Relaxed surfaces of Cu3SbS4 (I-42m)

Miller indices refer to the conventional cell with roughly a = 5.4 Å, c = 10.8 Å. A slab's termination, or an adsorbate's site, needn't be the most stable one. Unless it was free, the lattice is the bulk crystal's, which may come from another functional.

A (102) slab (18 Cu, 24 S and 6 Sb atoms), relaxed in r2SCAN:
48
Lattice="5.3725 0 0 0 15.1915 0 0 0 23.9697" pbc="T T F"
Sb 0.253 3.79 7.006
S 4.02 1.969 7.214
S 4.02 5.617 7.212
S 4.186 13.359 7.211
S 4.093 9.44 7.257
Cu 5.058 0.083 7.692
Cu 5.022 7.477 7.81
Cu 4.969 11.436 7.754
S 1.495 0.024 9.002
Cu 2.827 13.328 8.968
Cu 2.746 1.988 9.093
Cu 2.764 5.554 9.085
S 1.329 11.569 9.12
S 1.363 3.781 9.245
S 1.371 7.391 9.179
Sb 2.675 9.476 9.179
S 3.97 1.974 11.048
Cu 5.351 3.783 11.032
S 4.101 5.683 10.959
Cu 0.038 7.586 11.036
Cu 0.054 11.415 11.021
S 3.959 13.199 11.01
Sb 0.034 15.18 11.004
S 4.148 9.501 11.155
S 1.462 11.378 12.814
Cu 2.665 1.904 12.938
S 1.284 3.714 12.922
Cu 2.74 9.464 12.949
Cu 2.724 13.293 12.934
S 1.415 0.005 13.01
Sb 2.72 5.699 12.966
S 1.273 7.68 12.96
S 4.05 1.907 14.724
S 4.015 9.31 14.85
Sb 5.361 11.403 14.79
S 4.057 13.488 14.791
Cu 0.078 0.133 14.884
Cu 0.059 3.7 14.876
S 4.181 5.664 14.967
Cu 0.141 7.551 15.002
Cu 2.283 9.443 16.215
Cu 2.335 13.402 16.159
Cu 2.372 5.605 16.278
S 1.407 11.439 16.712
S 1.333 0.071 16.758
S 1.334 3.718 16.755
S 1.5 7.52 16.758
Sb 2.939 1.897 16.964

A (112) slab (12 Cu, 16 S and 4 Sb atoms), relaxed in r2SCAN with the first 16 atoms held:
32
Lattice="6.5775 0 0 0 7.5978 0 0 0 24.4013" pbc="T T F"
S 1.034 1.808 10.241
S 1.034 5.79 10.241
S 4.495 3.799 10.251
S 4.389 0 10.4
Cu 2.189 0 11.059
Cu 5.478 1.899 11.059
Sb 2.189 3.799 11.059
Cu 5.478 5.698 11.059
S 5.417 1.991 13.342
S 5.417 5.607 13.342
S 2.301 0 13.352
S 2.195 3.799 13.502
Sb 6.573 0 14.16
Cu 3.284 1.899 14.16
Cu 6.573 3.799 14.16
Cu 3.284 5.698 14.16
S 0.078 0 7.207
S 3.24 1.973 7.202
S 3.24 5.625 7.202
S 0.01 3.799 7.319
Sb 4.371 0 7.94
Cu 1.048 1.947 7.904
Cu 4.47 3.799 7.9
Cu 1.048 5.651 7.904
S 3.286 1.897 16.478
S 6.555 3.799 16.48
S 3.286 5.701 16.478
S 0.035 0 16.703
Cu 4.403 0 16.714
Cu 1.103 1.931 16.717
Cu 1.103 5.667 16.717
Sb 4.372 3.799 17.627

A (110) slab (9 Cu, 12 S and 3 Sb atoms), relaxed in r2SCAN with the first 8 atoms held:
24
Lattice="6.5775 0 0 -2.1893 6.2025 0 0 0 23.8688" pbc="T T F"
S 3.35 2.284 10.939
Cu 3.289 0 11.03
Cu -1.095 3.101 11.03
S -1.034 5.385 11.122
Cu 0 0 12.93
S -0.111 2.293 12.93
Sb 2.194 3.101 12.93
S 2.188 5.544 12.93
S 3.384 2.259 7.182
S -1.04 5.389 7.157
Cu 3.026 0.207 7.736
Cu 5.2 3.28 7.736
Cu 2.311 3.018 8.962
Sb -2.177 6.194 9.11
S 0.08 2.452 9.168
S 2.103 5.311 9.168
S -1.06 5.404 14.732
S 3.395 2.251 14.912
Cu -1.067 3.103 14.894
Cu 1.107 6.176 14.894
Cu 1.901 3.308 16.231
S -0.027 2.321 16.74
S 2.19 5.455 16.74
Sb -2.023 6.085 16.933

A (111) slab (18 Cu, 24 S and 6 Sb atoms), relaxed in r2SCAN with the first 19 atoms held:
48
Lattice="7.5978 0 0 -3.7989 11.3912 0 0 0 24.6385" pbc="T T F"
Cu 0 6.329 10.336
Sb 3.799 6.329 10.336
S 3.799 1.999 10.721
S 0 1.937 10.894
Cu 1.899 3.165 11.231
Cu 5.698 3.165 11.231
S -1.991 10.057 11.654
S 1.991 10.057 11.654
Cu 0 0 12.126
Sb 3.799 0 12.126
S 0 7.061 12.512
S 3.799 7 12.685
Cu -1.899 8.227 13.022
Cu 1.899 8.227 13.022
S 1.991 3.728 13.445
S 5.607 3.728 13.445
Sb 0 5.062 13.917
Cu 3.799 5.062 13.917
S 0 0.732 14.303
S 0 3.106 7.197
S 3.799 3.167 7.248
Cu 1.912 3.849 8.006
Cu 5.686 3.849 8.006
S -1.802 11.279 8.146
S 1.802 11.279 8.146
Cu 3.799 1.31 8.449
Sb 0 1.12 8.568
S 3.799 8.292 8.991
S 0 8.203 9.152
Cu -1.836 9.383 9.432
Cu 1.836 9.383 9.432
S 1.78 4.992 9.882
S 5.818 4.992 9.882
S 3.799 0.764 14.482
Cu 1.886 1.934 14.901
Cu 5.712 1.934 14.901
Cu 0 10.034 15.126
S -1.901 8.888 15.24
S 1.901 8.888 15.24
Cu -1.925 6.83 16.045
Cu 1.925 6.83 16.045
Sb 3.799 10.344 16.001
S 3.799 5.68 16.129
S 0 5.748 16.33
Cu 0 3.578 16.951
S 1.91 2.445 17.102
S 5.688 2.445 17.102
Sb 3.799 3.818 17.816
